Relaxed surfaces of ErNiGe3 (Cmmm)

Miller indices refer to the conventional cell with roughly a = 4.0 Å, b = 21.4 Å, c = 4.0 Å. A slab's termination, or an adsorbate's site, needn't be the most stable one. Unless it was free, the lattice is the bulk crystal's, which may come from another functional.

A (131) slab with H added as an adsorbate (Er6Ge18HNi6), relaxed in RPBE with the first 16 atoms held:
31
Lattice="5.835 0 0 -1.4145 11.7433 0 0 0 21.6335" pbc="T T F"
Ge 1.71 7.254 6.585
Ge 3.101 11.061 6.65
Ni -0.037 3.395 6.691
Ge -0.16 11.067 6.697
Ge -0.158 5.647 6.833
Ge 1.6 1.8 6.966
Ge 4.161 1.808 6.962
Er 2.823 4.529 7.018
Er 4.451 8.378 7.086
Ni 1.481 9.46 7.169
Ni 2.89 2.24 9.099
Ge 4.491 6.235 9.167
Ge 2.839 9.996 9.229
Ge 0.172 9.984 9.262
Er -0.053 3.392 9.405
Er 1.527 7.264 9.729
Ge 4.519 0.688 9.812
Ge 1.317 0.659 9.897
Ge 2.799 4.429 9.958
Ni 4.41 8.421 10.031
Ni -0.102 1.139 11.919
Er 2.836 2.272 12.018
Er 4.466 6.102 12.11
Ge 3.108 8.853 12.145
Ge -0.148 8.851 12.152
Ge 1.611 4.987 12.31
Ni 1.486 7.245 12.432
Ge 0.168 11.328 12.445
Ge -0.235 3.344 12.553
Ge 2.804 11.283 12.815
H 2.805 11.212 14.39
